Relaxed structures: amorphous SiO2/HfO2 with an oxide layer of 50% Ti and 50% W

Each slab has the added oxide between SiO2 below and HfO2 above. Learned potentials melted, quenched and relaxed it. DFT then relaxed only its middle, for up to 12 steps.

A slab (Hf24O116Si24Ti4W4), relaxed in r2SCAN:
172
Lattice="10.5 0 0 0 10.5 0 0 0 30" pbc="T T F"
O 8.124 0.929 5.382
O 7.974 6.078 5.526
O 9.106 3.44 5.583
O 7.489 8.835 5.599
O 5.513 0.102 5.695
O 0.269 1.223 5.654
Si 9.298 1.867 6.02
Si 7.098 10.354 6.044
O 2.879 0.58 6.194
O 4.642 2.486 6.287
Si 8.251 4.642 6.305
O 5.643 7.14 6.319
Si 7.268 7.373 6.28
O 6.774 4.021 6.504
O 4.247 4.987 6.541
O 1.047 9.253 6.459
Si 1.318 0.357 6.575
Si 4.408 0.924 6.579
O 2.831 7.26 6.638
Si 5.257 3.793 6.973
Si 4.265 6.544 6.962
Si 1.547 7.996 7.365
O 9.171 1.807 7.64
O 0.276 7.023 7.648
O 7.22 0.104 7.656
O 9.016 5.047 7.694
O 8.074 7.434 7.713
O 1.049 0.831 8.111
O 4.71 0.629 8.169
Si 9.333 6.546 8.268
O 5.75 8.758 8.472
O 5.366 3.629 8.586
O 4.401 6.579 8.584
Si 6.03 10.327 8.709
Si 10.263 1.562 8.793
O 2.059 8.61 8.773
O 2.837 3.448 9.146
O 0.223 2.996 9.382
Si 5.204 7.624 9.508
Si 4.322 3.595 9.797
O 9.471 6.672 9.849
O 9.69 0.584 9.957
Si 1.615 3.07 10.188
O 6.354 0.099 10.255
Si 2.493 8.48 10.318
O 6.39 7.082 10.467
O 4.056 8.174 10.503
O 1.956 1.633 10.786
O 4.591 2.324 10.766
O 4.364 4.896 10.774
O 1.517 7.269 10.778
Si 10.412 7.286 11.001
O 9.932 8.787 11.312
O 2.285 9.721 11.293
Si 9.664 10.4 11.433
O 1.393 4.037 11.468
Si 6.626 10.408 11.858
Si 1.921 0.594 12.038
O 8.211 0.123 12.089
O 10.421 6.047 12.088
Si 6.49 7.317 12.093
O 6.188 8.913 12.326
O 0.309 0.568 12.383
Si 4.576 2.099 12.364
Si 4.295 5.11 12.386
Si 1.253 5.138 12.636
O 5.793 1.068 12.654
O 5.349 6.303 12.749
O 7.962 7.03 12.684
O 3.203 1.293 12.935
O 2.798 5.598 12.854
O 4.607 3.606 13.021
Ti 9.069 5.878 13.687
O 7.792 4.715 13.911
O 0.476 4.857 14.043
O 0.334 7.621 14.009
O 1.988 9.923 13.962
O 4.695 9.459 14.726
O 7.8 0.247 15.125
Ti 3.175 0.419 15.148
O 2.889 7.425 15.06
W 1.062 8.751 15.115
O 9.115 6.116 15.51
O 5.925 6.863 15.542
W 4.494 7.966 15.643
O 10.142 9.717 15.586
O 2.166 1.849 15.711
Hf 7.147 5.066 15.827
O 4.787 1.144 15.918
O 5.147 4.356 15.943
O 2.539 4.869 15.967
Hf 0.627 5.488 16.116
O 7.444 3.179 16.226
O 2.475 9.733 16.367
O 0.823 7.569 16.645
W 8.515 10.493 16.637
O 10.407 3.75 16.661
O 9.773 1.348 16.874
W 3.815 4.199 17.122
Ti 1.119 2.177 17.179
O 6.678 9.835 17.292
Ti 5.607 1.112 17.443
O 4.332 8.34 17.366
O 8.909 8.879 17.621
Hf 8.717 3.162 17.71
O 7.964 5.211 17.788
O 7.659 1.288 18.049
O 2.173 3.506 18.021
O 4.646 2.745 18.079
O 1.763 0.826 18.223
O 4.125 5.551 18.18
O 0.577 5.741 18.318
Hf 10.353 7.66 18.517
O 4.476 0.293 18.642
Hf 2.922 9.407 18.607
Hf 7.197 8.693 19.009
O 10.482 2.564 19.076
O 0.957 9.082 19.153
O 6.175 7.099 19.302
O 7.985 3.362 19.573
O 8.726 7.417 19.657
Hf 1.028 4.281 19.787
O 3.455 7.961 19.786
Hf 7.803 5.481 19.86
Hf 0.826 0.907 20.059
Hf 4.377 6.298 20.13
Hf 7.661 1.455 20.228
Hf 3.977 1.672 20.172
O 6.678 10.039 20.318
O 5.853 2.095 20.432
O 2.191 2.55 20.427
O 9.473 0.263 20.482
O 2.7 5.144 20.529
O 2.716 10.491 20.512
O 9.728 4.944 20.563
O 6.005 5.014 20.627
O 0.848 1.052 22.218
O 4.348 1.059 22.215
O 7.848 1.059 22.217
O 0.852 6.302 22.222
O 4.349 6.31 22.219
O 7.848 6.311 22.222
O 0.85 3.776 22.412
O 4.349 3.784 22.415
O 7.852 3.785 22.41
O 0.849 9.026 22.403
O 4.35 9.033 22.417
O 7.848 9.033 22.415
Hf 2.599 4.897 22.704
Hf 6.1 4.902 22.7
Hf 9.602 4.9 22.703
Hf 2.598 10.146 22.696
Hf 6.098 10.15 22.702
Hf 9.6 10.148 22.697
Hf 0.848 2.308 23.803
Hf 4.348 2.311 23.8
Hf 7.849 2.315 23.799
Hf 0.849 7.563 23.801
Hf 4.348 7.561 23.806
Hf 7.848 7.565 23.806
O 2.597 1.016 24.168
O 6.096 1.021 24.171
O 9.598 1.018 24.17
O 2.597 3.458 24.233
O 6.101 3.462 24.225
O 9.599 3.461 24.23
O 2.601 6.269 24.176
O 6.097 6.271 24.174
O 9.599 6.271 24.175
O 2.594 8.711 24.227
O 6.099 8.713 24.234
O 9.602 8.713 24.226

A slab (Hf24O116Si24Ti4W4), relaxed in r2SCAN:
172
Lattice="10.5 0 0 0 10.5 0 0 0 30" pbc="T T F"
O 7.371 4.934 5.319
O 4.651 5.591 5.291
O 2.756 3.813 5.527
O 6.246 7.569 5.505
O 1.428 1.684 5.566
O 9.384 2.866 5.561
O 9.777 0.232 5.83
Si 6.162 5.963 5.808
O 4.251 1.66 5.993
Si 10.389 1.69 6.134
Si 8.045 3.649 6.147
Si 3.29 5.213 6.11
O 2.093 6.323 6.122
O 6.211 10.37 6.132
Si 2.782 2.344 6.215
O 6.855 2.518 6.171
O 8.3 8.687 6.279
O 0.492 8.458 6.469
Si 6.706 8.83 6.451
Si 5.757 1.38 6.606
Si 9.676 9.382 6.714
Si 1.117 7.121 7.16
O 6.214 5.723 7.413
O 8.59 4.231 7.587
O 3.717 4.89 7.64
O 10.267 6.33 7.646
O 10.495 1.789 7.766
O 2.528 2.356 7.834
O 6.161 8.542 7.948
O 5.701 1.542 8.219
O 9.468 9.701 8.285
Si 9.78 4.975 8.412
Si 5.046 5.304 8.445
O 2.06 7.514 8.432
O 0.676 4.146 8.451
Si 1.121 2.605 8.608
O 5.597 4.051 9.274
O 4.798 6.643 9.311
Si 5.789 7.935 9.405
Si 5.78 2.474 9.526
O 9.264 5.186 9.9
O 0.927 9.416 9.937
Si 9.84 9.757 9.85
Si 1.685 7.967 9.976
O 5.003 9.173 10.082
O 7.221 2.193 10.166
O 1.088 2.289 10.19
O 6.996 7.379 10.355
O 9.282 0.631 10.506
O 4.6 2.093 10.528
O 0.764 6.791 10.573
O 9.149 8.617 10.737
O 2.899 8.113 11.038
Si 10.217 5.706 11.103
Si 7.917 1.18 11.199
Si 4.011 9.246 11.36
O 3.216 0.153 11.492
Si 8.133 7.644 11.49
O 6.934 10.468 11.628
Si 1.111 2.938 11.691
O 0.602 4.49 11.698
Si 3.776 1.638 11.795
O 9.088 6.416 12.046
O 2.646 2.736 12.158
O 8.176 2.005 12.543
O 4.953 9.074 12.682
O 0.22 2.175 12.795
O 7.463 8.25 12.826
Si 6.502 9.563 12.923
O 4.751 1.507 13.074
Si 9.316 2.493 13.565
O 9.105 4.082 13.784
O 6.745 10.326 14.327
O 9.209 1.651 14.949
W 4.973 1.817 14.89
Ti 9.964 5.254 14.865
O 10.305 7.174 14.958
O 0.939 4.351 15.08
O 3.84 3.129 15.235
O 6.64 2.28 15.303
Ti 7.83 0.674 15.654
O 4.561 0.516 15.921
O 8.981 9.559 15.884
O 1.415 9.301 15.977
W 10.382 8.498 16.192
O 8.976 5.213 16.343
O 2.072 1.383 16.516
Hf 2.049 3.459 16.49
O 2.945 5.401 16.631
O 5.835 5.351 16.894
O 7.417 0.811 17.411
O 0.604 3.399 17.816
W 4.308 5.268 17.779
Hf 7.788 5.29 17.847
O 10.29 7.673 17.808
W 2.009 0.183 17.859
O 3.614 3.422 17.932
O 3.303 9.453 17.935
O 0.299 10.178 18.107
O 7.061 3.48 18.278
O 7.345 7.056 18.545
O 4.126 6.863 18.579
Ti 7.186 1.884 18.905
O 2.348 1.454 19.208
O 9.078 4.823 19.447
O 5.209 1.706 19.459
O 9.011 1.974 19.503
O 4.9 4.55 19.558
Hf 0.038 3.347 19.666
Hf 0.089 8.583 19.715
O 8.785 9.745 19.694
Ti 3.776 2.881 19.837
Hf 3.525 8.358 19.915
O 5.425 9.267 19.863
O 1.892 9.633 19.867
O 2.035 4.024 19.986
Hf 7.307 8.369 20.041
O 1.563 7.152 20.13
O 9.252 7.433 20.66
O 7.118 1.458 20.925
Hf 5.395 0.392 21.186
Hf 8.98 0.623 21.166
O 0.313 1.796 21.173
Hf 2.079 5.554 21.249
O 3.854 6.814 21.218
Hf 1.92 0.574 21.297
Hf 5.402 5.471 21.327
Hf 8.709 5.64 21.282
O 6.877 6.831 21.253
O 3.644 1.695 21.38
O 0.099 4.703 21.61
O 7.136 4.367 21.733
O 3.623 9.619 21.696
O 0.132 9.717 21.659
O 3.722 4.304 21.793
O 7.156 9.635 21.776
O 1.9 0.322 23.378
O 5.394 0.32 23.372
O 8.903 0.323 23.37
O 1.9 5.57 23.374
O 5.397 5.571 23.374
O 8.901 5.574 23.371
O 1.898 3.048 23.567
O 5.395 3.049 23.563
O 8.897 3.051 23.564
O 1.9 8.297 23.566
O 5.396 8.299 23.57
O 8.9 8.303 23.566
Hf 0.147 4.168 23.857
Hf 3.646 4.169 23.859
Hf 7.147 4.168 23.857
Hf 0.151 9.419 23.858
Hf 3.648 9.418 23.863
Hf 7.148 9.416 23.857
Hf 1.897 1.584 24.959
Hf 5.396 1.583 24.953
Hf 8.897 1.582 24.952
Hf 1.898 6.833 24.957
Hf 5.398 6.832 24.958
Hf 8.899 6.835 24.954
O 0.148 0.293 25.329
O 3.649 0.294 25.332
O 7.149 0.293 25.323
O 0.148 5.545 25.326
O 3.647 5.543 25.329
O 7.149 5.544 25.326
O 0.145 2.734 25.383
O 3.648 2.735 25.385
O 7.145 2.733 25.379
O 0.148 7.986 25.383
O 3.646 7.984 25.39
O 7.148 7.984 25.383

A slab (Hf24O116Si24Ti4W4), relaxed in r2SCAN:
172
Lattice="10.5 0 0 0 10.5 0 0 0 30" pbc="T T F"
O 0.847 8.879 5.208
O 0.932 1.259 5.424
O 0.265 6.257 5.535
O 2.784 7.264 5.55
Si 1.23 7.497 5.978
O 1.045 3.868 6.129
Si 0.783 10.255 6.059
O 8.918 4.305 6.197
O 5.348 8.243 6.16
O 4.71 5.647 6.288
Si 10.377 4.962 6.442
Si 4.135 7.156 6.407
Si 1.398 2.364 6.553
O 9.794 10.191 6.655
O 8.168 1.87 6.779
O 4.761 0.127 6.944
O 2.973 2.084 6.854
O 6.418 3.913 6.975
O 2.071 10.156 7.077
Si 7.937 3.423 7.152
Si 5.804 9.42 7.228
O 7.31 9.97 7.16
Si 8.584 0.428 7.402
Si 3.33 0.616 7.484
Si 5.347 4.935 7.604
O 1.03 7.616 7.608
O 0.608 2.029 7.934
O 10.328 5.417 8.004
O 3.703 7.353 7.966
O 4.253 4.157 8.513
O 5.888 6.121 8.626
O 8.192 3.64 8.725
O 5.713 8.797 8.732
Si 0.256 6.779 8.773
O 9.165 0.664 8.924
Si 4.938 7.411 9.022
O 3.46 0.611 9.091
Si 10.465 1.549 9.321
O 9.674 7.832 9.458
O 1.276 6.419 9.95
O 1.039 0.712 10.116
Si 3.928 3.788 10.105
Si 8.378 3.08 10.243
O 9.955 2.719 10.303
Si 2.599 1.008 10.372
O 2.803 2.634 10.385
O 4.65 7.683 10.617
O 3.417 5.182 10.722
O 7.548 1.749 10.771
Si 9.711 8.565 10.938
O 6.137 9.914 10.9
O 5.17 3.23 11.041
O 8.711 9.836 11.234
O 8.08 4.285 11.274
Si 2.059 5.89 11.259
Si 7.396 0.271 11.448
O 0.693 9.01 11.359
O 3.018 10.432 11.487
Si 5.544 8.591 11.644
O 1.119 4.748 11.903
O 9.321 7.411 11.996
O 6.728 7.633 12.174
O 2.426 7.112 12.258
Ti 2.203 8.977 12.315
Ti 5.2 2.828 12.836
Si 8.287 4.314 12.882
O 6.886 0.504 13.018
Si 8.075 7.309 12.99
O 4.794 9.123 13.014
O 1.571 2.315 13.061
Si 0.83 3.762 13.146
O 9.697 3.646 13.279
O 4.171 1.291 13.354
O 4.142 4.042 13.448
O 7.001 3.486 13.515
O 8.061 5.787 13.472
O 1.888 9.707 13.915
Ti 5.406 0.055 14.074
O 8.25 8.311 14.245
O 1.468 4.491 14.448
Hf 2.167 1.078 14.495
O 0.136 1.298 14.912
O 5.79 1.958 15.008
Hf 3.26 4.553 15.217
W 6.672 3.415 15.603
O 6.386 9.553 15.619
O 8.247 4.463 15.715
O 5.385 4.67 15.669
O 2.776 6.529 15.715
Si 7.872 8.824 15.721
O 4.034 10.381 15.667
O 8.247 1.988 15.816
O 2.918 2.585 15.815
O 0.031 6.235 16.095
O 9 9.945 16.186
W 9.654 1.176 16.416
O 7.815 7.618 16.775
O 1.325 0.764 16.929
O 0.01 3.208 17.029
Ti 9.483 4.835 17.013
W 1.543 6.424 17.035
W 4.9 9.714 17.176
O 2.51 4.683 17.301
O 6.583 3.064 17.364
Hf 1.986 2.658 17.599
O 5.306 7.992 17.645
O 1.616 8.092 17.603
O 5.934 0.304 17.995
O 9.516 1.259 18.327
O 8.243 5.248 18.262
Hf 6.895 6.784 18.328
O 0.386 5.486 18.413
O 3.471 9.756 18.406
Hf 1.214 9.981 18.568
O 3.955 2.511 18.7
O 9.999 9.078 18.716
O 5.483 5.283 19.056
Hf 5.84 3.253 19.152
O 1.605 1.535 19.386
O 7.497 7.913 19.758
O 2.384 6.547 19.853
O 7.345 2.416 20.055
Hf 9.203 1.983 20.249
Hf 0.723 5.41 20.35
Hf 3.919 5.493 20.449
Hf 9.166 8.715 20.4
O 1.777 9.412 20.378
Hf 3.155 2.108 20.529
O 2.301 4.037 20.486
Hf 3.629 9.013 20.452
O 10.134 3.686 20.836
O 9.698 0.174 20.947
O 4.351 0.315 20.886
O 4.768 3.561 20.95
O 10.215 7.102 20.954
O 4.697 7.292 20.953
O 3.508 1.953 22.591
O 8.755 1.951 22.588
O 3.503 5.445 22.593
O 8.753 5.445 22.595
O 3.507 8.944 22.595
O 8.755 8.942 22.593
O 0.781 1.948 22.788
O 6.032 1.946 22.783
O 0.779 5.447 22.797
O 6.03 5.445 22.79
O 0.781 8.944 22.791
O 6.031 8.945 22.788
Hf 4.919 0.197 23.077
Hf 10.169 0.196 23.075
Hf 4.915 3.696 23.076
Hf 10.166 3.696 23.08
Hf 4.916 7.194 23.077
Hf 10.166 7.196 23.083
Hf 2.253 1.947 24.175
Hf 7.503 1.947 24.172
Hf 2.252 5.445 24.18
Hf 7.501 5.444 24.178
Hf 2.252 8.944 24.178
Hf 7.501 8.944 24.176
O 3.546 0.198 24.547
O 8.795 0.198 24.542
O 3.544 3.696 24.55
O 3.543 7.195 24.548
O 1.106 0.197 24.601
O 6.356 0.198 24.601
O 1.103 3.694 24.607
O 6.354 3.695 24.601
O 8.795 3.695 24.552
O 1.103 7.198 24.611
O 6.353 7.196 24.604
O 8.793 7.196 24.553
